Relaxed structures from a DFT study of Ru on Co's site at the prismatic ⟨a⟩ edge dislocation in Co (P63/mmc)

They can include metastable forms and reference structures, such as a clean host or a free molecule. Learned potentials proposed many of the starting structures, and made any amorphous part.

The defect in the dipole's cell (Co647Ru, net moment 1071.7 μB), relaxed in RPBE with the first 414 atoms held:
648
Lattice="34.2018 0 0 1.196 26.1624 0 0 0 8.156" pbc="T T T"
Co 28.325 1.156 0.001
Co 30.947 1.248 0.001
Co 17.907 1.325 0.001
Co 15.282 1.448 0.001
Co 33.582 1.363 0.001
Co 2.027 1.491 0.001
Co 4.681 1.609 0.001
Co 12.645 1.569 0.001
Co 7.336 1.68 0.001
Co 10.004 1.654 0.001
Co 21.863 3.33 0.001
Co 24.433 3.286 0.001
Co 27.003 3.29 0.001
Co 29.584 3.343 0.001
Co 19.279 3.416 0.001
Co 32.184 3.433 0.001
Co 0.604 3.548 0.001
Co 16.681 3.523 0.001
Co 14.055 3.643 0.001
Co 3.256 3.677 0.001
Co 5.948 3.788 0.001
Co 8.689 3.794 0.001
Co 11.393 3.764 0.001
Co 20.625 5.539 0.001
Co 23.17 5.476 0.001
Co 25.712 5.454 0
Co 28.258 5.478 0
Co 30.814 5.542 0
Co 18.069 5.632 0.001
Co 33.387 5.639 0
Co 15.489 5.74 0.001
Co 1.791 5.756 0
Co 4.462 5.893 0
Co 12.86 5.859 0.001
Co 7.307 5.96 0.001
Co 10.089 5.976 0.001
Co 24.451 7.643 0
Co 26.961 7.641 0
Co 21.945 7.691 0.001
Co 29.471 7.686 0
Co 19.448 7.778 0.001
Co 31.973 7.774 0
Co 16.964 7.889 0.001
Co 34.456 7.896 0.001
Co 14.511 8.026 0.001
Co 2.693 8.055 0.001
Co 12.108 8.194 0.001
Co 5.075 8.252 0.001
Co 7.418 8.374 0.002
Co 9.756 8.363 0.001
Co 33.101 10.05 0.001
Co 1.332 10.203 0.001
Co 15.864 10.191 0.001
Co 13.442 10.341 0.001
Co 3.75 10.373 0.001
Co 6.172 10.517 0.001
Co 11.025 10.488 0.001
Co 8.597 10.565 0.001
Co 34.24 12.359 0.001
Co 2.466 12.515 0.001
Co 14.72 12.501 0.001
Co 4.905 12.645 0.001
Co 12.286 12.629 0.001
Co 7.365 12.718 0.001
Co 9.833 12.71 0.001
Co 1.202 14.665 0.001
Co 3.648 14.791 0.001
Co 13.531 14.785 0.001
Co 6.114 14.875 0.001
Co 8.594 14.902 0.001
Co 11.071 14.87 0.001
Co 2.369 16.935 0.001
Co 4.845 17.024 0.001
Co 12.322 17.026 0.001
Co 7.337 17.072 0.001
Co 9.833 17.072 0.001
Co 1.031 19.062 0.001
Co 3.535 19.158 0.001
Co 6.054 19.223 0.001
Co 8.577 19.248 0.001
Co 11.097 19.229 0.001
Co 13.61 19.169 0.001
Co 2.163 21.256 0.001
Co 4.732 21.344 0.001
Co 14.95 21.284 0.001
Co 7.291 21.399 0.001
Co 9.845 21.406 0.001
Co 12.396 21.365 0.001
Co 34.966 23.315 0.001
Co 3.377 23.429 0.001
Co 5.975 23.517 0.001
Co 11.141 23.542 0.001
Co 13.726 23.47 0.001
Co 8.561 23.56 0.001
Co 17.711 25.425 0.001
Co 33.546 25.354 0.001
Co 1.986 25.481 0.001
Co 15.089 25.548 0.001
Co 4.62 25.599 0.001
Co 12.473 25.646 0.001
Co 7.243 25.683 0.001
Co 9.857 25.705 0.001
Co 29.657 0.562 2.04
Co 16.566 0.744 2.04
Co 32.291 0.679 2.04
Co 0.731 0.806 2.04
Co 3.376 0.924 2.04
Co 13.939 0.867 2.04
Co 6.025 1.021 2.04
Co 8.662 1.047 2.04
Co 11.309 0.97 2.04
Co 23.138 2.623 2.04
Co 25.718 2.604 2.04
Co 28.304 2.644 2.04
Co 20.552 2.698 2.04
Co 30.901 2.732 2.04
Co 17.96 2.802 2.04
Co 33.513 2.845 2.04
Co 15.352 2.922 2.04
Co 1.942 2.969 2.04
Co 12.724 3.042 2.04
Co 4.597 3.087 2.04
Co 10.064 3.137 2.04
Co 7.308 3.195 2.04
Co 21.884 4.802 2.04
Co 24.435 4.759 2.039
Co 26.988 4.764 2.04
Co 29.547 4.817 2.04
Co 19.329 4.884 2.04
Co 32.116 4.905 2.04
Co 0.498 5.011 2.04
Co 16.766 4.986 2.04
Co 3.113 5.12 2.04
Co 14.178 5.092 2.04
Co 5.794 5.2 2.04
Co 8.76 5.176 2.04
Co 11.54 5.184 2.04
Co 23.183 6.936 2.039
Co 25.704 6.915 2.039
Co 28.227 6.94 2.039
Co 20.671 6.998 2.04
Co 30.746 7.003 2.039
Co 18.172 7.089 2.04
Co 33.251 7.098 2.04
Co 1.523 7.213 2.04
Co 15.695 7.195 2.04
Co 3.937 7.349 2.04
Co 13.263 7.314 2.04
Co 10.896 7.438 2.04
Co 6.281 7.463 2.041
Co 8.582 7.479 2.041
Co 31.914 9.225 2.04
Co 17.037 9.339 2.04
Co 34.367 9.346 2.04
Co 2.593 9.495 2.04
Co 14.605 9.47 2.04
Co 12.192 9.616 2.04
Co 5.001 9.655 2.04
Co 9.791 9.741 2.04
Co 7.399 9.761 2.041
Co 33.081 11.494 2.04
Co 1.31 11.644 2.04
Co 15.879 11.634 2.04
Co 3.734 11.798 2.04
Co 13.454 11.774 2.04
Co 6.161 11.919 2.04
Co 11.028 11.897 2.04
Co 8.596 11.958 2.04
Co 34.246 13.8 2.04
Co 14.705 13.942 2.04
Co 2.472 13.952 2.04
Co 4.911 14.076 2.04
Co 7.362 14.142 2.04
Co 9.819 14.136 2.04
Co 12.267 14.062 2.04
Co 1.183 16.109 2.04
Co 3.635 16.233 2.04
Co 13.528 16.227 2.04
Co 6.105 16.314 2.04
Co 8.584 16.34 2.04
Co 11.061 16.309 2.04
Co 2.308 18.386 2.04
Co 4.811 18.475 2.04
Co 7.321 18.523 2.04
Co 9.83 18.522 2.04
Co 12.336 18.475 2.04
Co 35.093 20.521 2.04
Co 3.465 20.619 2.04
Co 13.654 20.628 2.04
Co 6.022 20.685 2.04
Co 8.568 20.71 2.04
Co 11.11 20.689 2.04
Co 33.674 22.612 2.04
Co 2.094 22.727 2.04
Co 4.695 22.818 2.04
Co 12.416 22.836 2.04
Co 14.999 22.752 2.04
Co 7.276 22.873 2.04
Co 9.846 22.879 2.04
Co 32.25 24.669 2.04
Co 16.37 24.843 2.04
Co 34.897 24.797 2.04
Co 3.33 24.912 2.04
Co 5.953 25.005 2.04
Co 8.555 25.049 2.04
Co 11.148 25.03 2.04
Co 13.756 24.95 2.04
Co 28.325 1.156 4.079
Co 30.947 1.248 4.079
Co 17.907 1.325 4.079
Co 15.282 1.448 4.079
Co 33.582 1.363 4.079
Co 2.027 1.491 4.079
Co 4.681 1.609 4.079
Co 12.645 1.569 4.079
Co 7.336 1.68 4.079
Co 10.004 1.654 4.079
Co 21.863 3.33 4.079
Co 24.433 3.286 4.079
Co 27.003 3.29 4.079
Co 29.584 3.343 4.079
Co 19.279 3.416 4.079
Co 32.184 3.433 4.079
Co 0.604 3.548 4.078
Co 16.681 3.523 4.079
Co 14.055 3.643 4.079
Co 3.256 3.677 4.079
Co 5.948 3.788 4.079
Co 8.689 3.794 4.079
Co 11.393 3.764 4.079
Co 20.625 5.539 4.079
Co 23.17 5.476 4.079
Co 25.712 5.454 4.078
Co 28.258 5.478 4.078
Co 30.814 5.542 4.078
Co 18.069 5.632 4.079
Co 33.387 5.639 4.078
Co 15.489 5.74 4.079
Co 1.791 5.756 4.078
Co 4.462 5.893 4.078
Co 12.86 5.859 4.079
Co 7.307 5.96 4.079
Co 10.089 5.976 4.079
Co 24.451 7.643 4.078
Co 26.961 7.641 4.078
Co 21.945 7.691 4.079
Co 29.471 7.686 4.078
Co 19.448 7.778 4.079
Co 31.973 7.774 4.078
Co 16.964 7.889 4.079
Co 34.456 7.897 4.079
Co 14.511 8.026 4.079
Co 2.693 8.055 4.079
Co 12.108 8.194 4.079
Co 5.075 8.252 4.079
Co 7.418 8.374 4.08
Co 9.756 8.363 4.079
Co 33.101 10.05 4.079
Co 1.332 10.203 4.079
Co 15.864 10.191 4.079
Co 13.442 10.341 4.079
Co 3.75 10.373 4.079
Co 6.172 10.517 4.079
Co 11.025 10.488 4.079
Co 8.597 10.565 4.079
Co 34.24 12.359 4.079
Co 2.466 12.515 4.079
Co 14.72 12.501 4.079
Co 4.905 12.645 4.079
Co 12.286 12.629 4.079
Co 7.365 12.718 4.079
Co 9.833 12.71 4.079
Co 1.202 14.665 4.079
Co 3.648 14.791 4.079
Co 13.531 14.785 4.079
Co 6.114 14.875 4.079
Co 8.594 14.902 4.079
Co 11.071 14.87 4.079
Co 2.369 16.935 4.079
Co 4.845 17.024 4.079
Co 12.322 17.026 4.079
Co 7.337 17.072 4.079
Co 9.833 17.072 4.079
Co 1.031 19.062 4.079
Co 3.535 19.158 4.079
Co 6.054 19.223 4.079
Co 8.577 19.248 4.079
Co 11.097 19.229 4.079
Co 13.61 19.169 4.079
Co 2.163 21.256 4.079
Co 4.732 21.344 4.079
Co 14.95 21.284 4.079
Co 7.291 21.399 4.079
Co 9.845 21.406 4.079
Co 12.396 21.365 4.079
Co 34.966 23.315 4.079
Co 3.377 23.429 4.079
Co 5.975 23.517 4.079
Co 11.141 23.542 4.079
Co 13.726 23.47 4.079
Co 8.561 23.56 4.079
Co 17.711 25.425 4.079
Co 33.546 25.354 4.079
Co 1.986 25.481 4.079
Co 15.089 25.548 4.079
Co 4.62 25.599 4.079
Co 12.473 25.646 4.079
Co 7.243 25.683 4.079
Co 9.857 25.705 4.079
Co 29.657 0.562 6.118
Co 16.566 0.744 6.118
Co 32.291 0.679 6.118
Co 0.731 0.806 6.118
Co 3.376 0.924 6.118
Co 13.939 0.867 6.118
Co 6.025 1.021 6.118
Co 8.662 1.047 6.118
Co 11.309 0.97 6.118
Co 23.138 2.623 6.118
Co 25.718 2.604 6.118
Co 28.304 2.644 6.118
Co 20.552 2.698 6.118
Co 30.901 2.732 6.118
Co 17.96 2.802 6.118
Co 33.513 2.845 6.118
Co 15.352 2.922 6.118
Co 1.942 2.969 6.118
Co 12.724 3.042 6.118
Co 4.597 3.087 6.118
Co 10.064 3.137 6.118
Co 7.308 3.195 6.118
Co 21.884 4.802 6.118
Co 24.435 4.759 6.117
Co 26.988 4.764 6.118
Co 29.547 4.817 6.118
Co 19.329 4.884 6.118
Co 32.116 4.905 6.118
Co 0.498 5.011 6.118
Co 16.766 4.986 6.118
Co 3.113 5.12 6.118
Co 14.178 5.092 6.118
Co 5.794 5.2 6.118
Co 8.76 5.176 6.118
Co 11.54 5.184 6.118
Co 23.183 6.936 6.117
Co 25.704 6.915 6.117
Co 28.227 6.94 6.117
Co 20.671 6.998 6.118
Co 30.746 7.003 6.117
Co 18.172 7.089 6.118
Co 33.251 7.098 6.118
Co 1.523 7.213 6.118
Co 15.695 7.195 6.118
Co 3.937 7.349 6.118
Co 13.263 7.314 6.118
Co 10.896 7.438 6.118
Co 6.281 7.463 6.119
Co 8.582 7.479 6.119
Co 31.914 9.225 6.118
Co 17.037 9.339 6.118
Co 34.367 9.346 6.118
Co 2.593 9.495 6.118
Co 14.605 9.47 6.118
Co 12.192 9.616 6.118
Co 5.001 9.655 6.118
Co 9.791 9.741 6.118
Co 7.399 9.761 6.119
Co 33.081 11.494 6.118
Co 1.31 11.644 6.118
Co 15.879 11.634 6.118
Co 3.734 11.798 6.118
Co 13.454 11.774 6.118
Co 6.161 11.919 6.118
Co 11.028 11.897 6.118
Co 8.596 11.958 6.118
Co 34.246 13.8 6.118
Co 14.705 13.942 6.118
Co 2.472 13.952 6.118
Co 4.911 14.076 6.118
Co 7.362 14.142 6.118
Co 9.819 14.136 6.118
Co 12.267 14.062 6.118
Co 1.183 16.109 6.118
Co 3.635 16.233 6.118
Co 13.528 16.227 6.118
Co 6.105 16.314 6.118
Co 8.584 16.34 6.118
Co 11.061 16.309 6.118
Co 2.308 18.386 6.118
Co 4.811 18.475 6.118
Co 7.321 18.523 6.118
Co 9.83 18.522 6.118
Co 12.336 18.475 6.118
Co 35.093 20.521 6.118
Co 3.465 20.619 6.118
Co 13.654 20.628 6.118
Co 6.022 20.685 6.118
Co 8.568 20.71 6.118
Co 11.11 20.689 6.118
Co 33.674 22.612 6.118
Co 2.094 22.727 6.118
Co 4.695 22.818 6.118
Co 12.416 22.836 6.118
Co 14.999 22.752 6.118
Co 7.276 22.873 6.118
Co 9.846 22.879 6.118
Co 32.25 24.669 6.118
Co 16.37 24.843 6.118
Co 34.897 24.797 6.118
Co 3.33 24.912 6.118
Co 5.953 25.005 6.118
Co 8.555 25.049 6.118
Co 11.148 25.03 6.118
Co 13.756 24.95 6.118
Co 23.129 1.137 0.001
Co 25.723 1.114 0.001
Co 20.52 1.22 0.001
Co 25.698 9.822 0
Co 28.177 9.845 0
Co 20.754 9.941 0
Co 23.221 9.856 0
Co 30.647 9.925 0
Co 18.301 10.057 0.001
Co 26.921 12.015 0
Co 22.015 12.105 0.001
Co 29.372 12.079 0
Co 19.578 12.229 0
Co 31.811 12.202 0
Co 17.148 12.363 0.001
Co 23.256 14.267 0.002
Co 30.551 14.354 0
Co 18.405 14.536 0.001
Co 32.974 14.512 0.001
Co 15.974 14.667 0.001
Co 26.889 16.399 0.006
Co 22.099 16.564 0.004
Co 19.68 16.701 0
Co 31.696 16.66 0.001
Co 17.247 16.829 0.001
Co 34.12 16.812 0.001
Co 14.794 16.94 0.001
Co 28.038 18.696 0.003
Co 21.017 18.86 0.001
Co 32.772 18.948 -0.001
Co 18.583 18.974 0
Co 16.107 19.079 0
Co 25.476 20.988 0.01
Co 28.469 20.968 0.005
Co 31.161 21.041 0.002
Co 17.506 21.184 0
Co 33.781 21.151 0.001
Co 24.194 23.039 0.001
Co 26.953 22.964 0
Co 29.674 23.072 0.002
Co 32.333 23.192 0.001
Co 18.915 23.251 0
Co 16.315 23.368 0.001
Co 25.612 25.118 0.001
Co 28.249 25.139 0
Co 22.96 25.203 0.001
Co 30.898 25.236 0.001
Co 20.329 25.309 -0.001
Co 21.802 0.528 2.04
Co 24.422 0.463 2.04
Co 27.035 0.478 2.04
Co 19.184 0.629 2.04
Co 21.959 9.141 2.039
Co 24.447 9.092 2.039
Co 26.944 9.09 2.039
Co 29.437 9.135 2.039
Co 19.488 9.228 2.04
Co 23.211 11.297 2.039
Co 25.687 11.261 2.038
Co 28.17 11.281 2.039
Co 20.751 11.383 2.039
Co 30.636 11.364 2.039
Co 18.311 11.502 2.04
Co 26.922 13.436 2.038
Co 21.998 13.542 2.038
Co 24.451 13.456 2.038
Co 29.383 13.504 2.039
Co 31.823 13.637 2.04
Co 19.565 13.669 2.039
Co 17.136 13.806 2.04
Co 25.71 15.583 2.038
Co 28.135 15.626 2.038
Co 23.265 15.683 2.039
Co 20.843 15.832 2.039
Co 30.552 15.769 2.039
Co 18.418 15.977 2.04
Co 32.961 15.951 2.04
Co 15.981 16.111 2.04
Co 26.974 17.792 2.038
Ru 24.588 17.875 2.038
Co 29.283 17.883 2.039
Co 22.141 17.996 2.039
Co 19.754 18.146 2.039
Co 31.627 18.099 2.04
Co 17.31 18.278 2.04
Co 34.042 18.262 2.04
Co 14.831 18.389 2.04
Co 26.905 20.206 2.04
Co 21.386 20.327 2.039
Co 24.077 20.314 2.04
Co 29.796 20.258 2.04
Co 18.776 20.431 2.039
Co 32.485 20.406 2.04
Co 16.205 20.535 2.04
Co 25.571 22.393 2.04
Co 28.313 22.369 2.04
Co 20.203 22.536 2.039
Co 22.84 22.456 2.039
Co 31.015 22.48 2.04
Co 17.59 22.647 2.039
Co 24.265 24.53 2.04
Co 26.941 24.487 2.04
Co 29.593 24.55 2.04
Co 21.612 24.621 2.04
Co 18.988 24.726 2.039
Co 23.129 1.137 4.079
Co 25.723 1.114 4.079
Co 20.52 1.22 4.08
Co 25.698 9.822 4.078
Co 28.177 9.845 4.078
Co 20.754 9.941 4.078
Co 23.221 9.856 4.078
Co 30.647 9.925 4.079
Co 18.301 10.057 4.079
Co 24.463 12.026 4.078
Co 26.921 12.015 4.076
Co 22.015 12.106 4.077
Co 29.372 12.079 4.078
Co 19.578 12.229 4.079
Co 31.811 12.203 4.079
Co 17.148 12.363 4.079
Co 25.69 14.198 4.078
Co 28.124 14.236 4.079
Co 23.256 14.267 4.075
Co 20.832 14.4 4.079
Co 30.551 14.354 4.079
Co 18.405 14.536 4.079
Co 32.974 14.512 4.079
Co 15.974 14.667 4.079
Co 24.497 16.408 4.102
Co 26.888 16.399 4.07
Co 29.289 16.495 4.08
Co 22.099 16.564 4.073
Co 19.681 16.701 4.079
Co 31.696 16.66 4.079
Co 17.247 16.829 4.079
Co 34.12 16.812 4.079
Co 14.794 16.94 4.079
Co 28.038 18.696 4.073
Co 23.395 18.756 4.104
Co 30.37 18.808 4.082
Co 21.017 18.86 4.077
Co 32.772 18.948 4.08
Co 18.583 18.974 4.08
Co 16.107 19.079 4.079
Co 22.709 20.999 4.082
Co 25.474 20.989 4.069
Co 28.471 20.968 4.075
Co 31.162 21.041 4.078
Co 20.085 21.081 4.08
Co 17.507 21.184 4.079
Co 33.781 21.151 4.079
Co 24.194 23.04 4.078
Co 26.953 22.963 4.08
Co 21.533 23.14 4.081
Co 29.674 23.072 4.078
Co 32.333 23.192 4.079
Co 18.915 23.251 4.079
Co 16.315 23.368 4.079
Co 25.612 25.118 4.079
Co 28.249 25.138 4.08
Co 22.96 25.203 4.079
Co 30.899 25.236 4.079
Co 20.329 25.309 4.08
Co 25.74 18.701 4.174
Co 21.804 0.523 6.118
Co 24.42 0.46 6.118
Co 27.034 0.478 6.118
Co 19.187 0.624 6.118
Co 21.959 9.14 6.117
Co 24.447 9.092 6.117
Co 26.944 9.09 6.117
Co 29.437 9.135 6.117
Co 19.488 9.228 6.118
Co 23.21 11.296 6.117
Co 25.687 11.26 6.116
Co 28.168 11.283 6.117
Co 20.751 11.382 6.117
Co 30.635 11.365 6.117
Co 18.31 11.501 6.118
Co 26.919 13.438 6.116
Co 21.997 13.538 6.117
Co 24.45 13.456 6.116
Co 29.381 13.508 6.117
Co 31.82 13.64 6.118
Co 19.564 13.669 6.117
Co 17.136 13.806 6.118
Co 25.699 15.596 6.116
Co 28.121 15.633 6.116
Co 23.252 15.675 6.116
Co 20.842 15.832 6.117
Co 30.542 15.777 6.117
Co 18.42 15.979 6.117
Co 32.956 15.952 6.118
Co 15.982 16.112 6.118
Co 24.532 17.792 6.115
Co 26.904 17.773 6.115
Co 29.235 17.898 6.117
Co 22.175 17.978 6.117
Co 19.771 18.145 6.117
Co 31.608 18.097 6.118
Co 17.316 18.278 6.118
Co 34.036 18.261 6.118
Co 14.833 18.389 6.118
Co 24.178 20.189 6.117
Co 26.965 20.21 6.117
Co 21.408 20.308 6.117
Co 29.804 20.265 6.119
Co 18.783 20.428 6.117
Co 32.484 20.405 6.118
Co 16.207 20.535 6.118
Co 22.872 22.41 6.117
Co 25.575 22.369 6.117
Co 28.322 22.374 6.118
Co 20.214 22.527 6.117
Co 31.017 22.482 6.118
Co 17.593 22.646 6.117
Co 24.268 24.516 6.118
Co 26.936 24.482 6.118
Co 21.625 24.606 6.118
Co 29.595 24.552 6.118
Co 18.992 24.723 6.117
Co 24.497 16.408 8.13
Co 25.74 18.7 8.058
Co 23.395 18.756 8.128
Co 24.463 12.026 8.155
Co 25.69 14.199 8.154
Co 28.123 14.236 8.154
Co 20.832 14.4 8.155
Co 29.289 16.495 8.153
Co 30.371 18.807 8.152
Co 22.709 20.999 8.153
Co 20.085 21.082 8.155
Co 21.533 23.14 8.154
